Relaxed surfaces of Li3Pt2In3 (P-4m2)

Miller indices refer to the conventional cell with roughly a = 4.5 Å, c = 6.4 Å. A slab's termination, or an adsorbate's site, needn't be the most stable one. Unless it was free, the lattice is the bulk crystal's, which may come from another functional.

A (101) slab (9 In, 9 Li and 6 Pt atoms), relaxed in r2SCAN with the first 8 atoms held:
24
Lattice="4.547 0 0 0 7.9245 0 0 0 24.6522" pbc="T T F"
Li 0 2.706 10.894
In 2.274 6.669 10.894
Pt 0 0.06 11.816
Pt 2.274 4.048 11.834
In 2.274 1.402 12.756
In 0 5.364 12.756
Li 0 2.629 13.616
Li 2.274 6.795 13.758
In 2.274 1.404 7.138
Li 0 5.423 7.109
Pt 0 2.682 8.229
Pt 2.274 6.753 8.246
In 2.274 4.083 8.787
In 0 0.081 8.974
Li 0 5.191 9.884
Li 2.274 1.581 10.045
Li 0 0.096 14.576
In 2.274 4.055 14.611
Pt 2.274 1.433 15.559
Pt 0 5.357 15.588
In 2.274 6.752 16.398
In 0 2.686 16.466
Li 0 0.045 17.305
Li 2.274 4.136 17.425

A (101) slab (18 In, 18 Li and 12 Pt atoms), relaxed in r2SCAN with the first 20 atoms held:
48
Lattice="4.547 0 0 0 15.849 0 0 0 25.512" pbc="T T F"
Li 0 5.238 10.752
Li 0 13.163 10.752
Li 2.274 1.479 10.894
Li 2.274 9.404 10.894
Li 0 2.706 11.754
In 2.274 6.669 11.754
Li 0 10.631 11.754
In 2.274 14.593 11.754
Pt 0 0.06 12.676
Pt 2.274 4.048 12.694
Pt 0 7.985 12.676
Pt 2.274 11.972 12.694
In 2.274 1.402 13.616
In 0 5.364 13.616
In 2.274 9.326 13.616
In 0 13.289 13.616
Li 0 2.629 14.476
Li 0 10.554 14.476
Li 2.274 6.795 14.618
Li 2.274 14.719 14.618
Li 2.274 3.951 7.202
In 2.274 1.29 7.904
In 2.274 9.279 8.011
Li 0 13.389 7.99
Li 0 5.57 8.117
Pt 0 2.792 8.863
Pt 2.274 6.653 9.078
Pt 0 10.579 9.105
Pt 2.274 14.685 9.122
In 2.274 11.993 9.616
In 0 0.161 9.785
In 0 7.979 9.82
In 2.274 4.001 9.877
Li 0 0.111 15.419
Li 0 8.002 15.438
In 2.274 4.041 15.479
In 2.274 11.972 15.56
Pt 0 13.337 16.345
Pt 2.274 1.399 16.432
Pt 2.274 9.332 16.386
Pt 0 5.335 16.457
In 0 2.663 17.328
In 2.274 6.744 17.264
In 0 10.715 17.349
In 2.274 14.575 17.299
Li 0 0.027 18.132
Li 0 8.027 18.15
Li 2.274 4.127 18.294

A (100) slab (9 In, 9 Li and 6 Pt atoms), relaxed in r2SCAN with the first 8 atoms held:
24
Lattice="4.547 0 0 0 6.4902 0 0 0 25.7075" pbc="T T F"
Li 0 0 11.717
Pt 2.274 1.638 11.717
In 0 3.245 11.717
Li 2.274 4.992 11.717
In 2.274 0 13.991
Li 0 1.499 13.991
In 2.274 3.245 13.991
Pt 0 4.852 13.991
In 0 3.108 6.935
Li 0 0.137 7.148
Li 2.274 4.813 7.1
Pt 2.274 1.718 7.4
Pt 0 4.809 9.301
Li 0 1.54 9.437
In 2.274 6.445 9.421
In 2.274 3.295 9.52
Pt 2.274 1.659 16.208
Li 2.274 4.928 16.237
Li 0 0.051 16.341
In 0 3.203 16.338
Pt 0 4.925 18.408
In 2.274 0.027 18.473
In 2.274 3.369 18.755
Li 0 1.624 19.056

A (100) slab (18 In, 18 Li and 12 Pt atoms), relaxed in r2SCAN:
48
Lattice="4.547 0 0 0 12.9803 0 0 0 27.981" pbc="T T F"
In 0 3.183 7.029
Li 0 0.008 7.254
Li 2.274 5.028 7.259
Pt 2.274 1.844 7.527
Li 0 7.929 8.412
In 2.274 9.717 9.092
Pt 0 5.049 9.298
In 2.274 12.844 9.331
Li 0 1.523 9.466
Pt 0 11.217 9.518
In 2.274 3.476 9.582
In 2.274 6.68 9.583
Pt 2.274 1.647 11.619
Li 0 6.533 11.624
In 0 9.531 11.625
Li 2.274 11.246 11.567
Li 0 12.898 11.633
In 0 3.322 11.653
Li 2.274 5.142 11.879
Pt 2.274 8.031 11.983
In 2.274 12.91 13.749
In 2.274 3.242 13.908
Li 0 1.459 13.953
Pt 0 4.809 14.013
Li 0 7.949 14.029
Pt 0 11.299 13.968
In 2.274 9.732 14.073
In 2.274 6.42 14.232
Pt 2.274 1.541 15.998
Li 2.274 11.632 16.102
Li 0 6.408 16.348
In 0 9.812 16.328
Li 0 0.043 16.357
In 0 3.041 16.356
Li 2.274 4.755 16.414
Pt 2.274 8.137 16.362
In 2.274 0.19 18.398
In 2.274 9.966 18.399
Pt 0 4.727 18.463
Li 0 8.013 18.515
In 2.274 6.354 18.65
Pt 0 11.539 18.683
In 2.274 3.227 18.889
Li 0 1.439 19.569
Pt 2.274 8.334 20.454
Li 0 6.498 20.727
Li 2.274 11.518 20.722
In 0 9.673 20.952
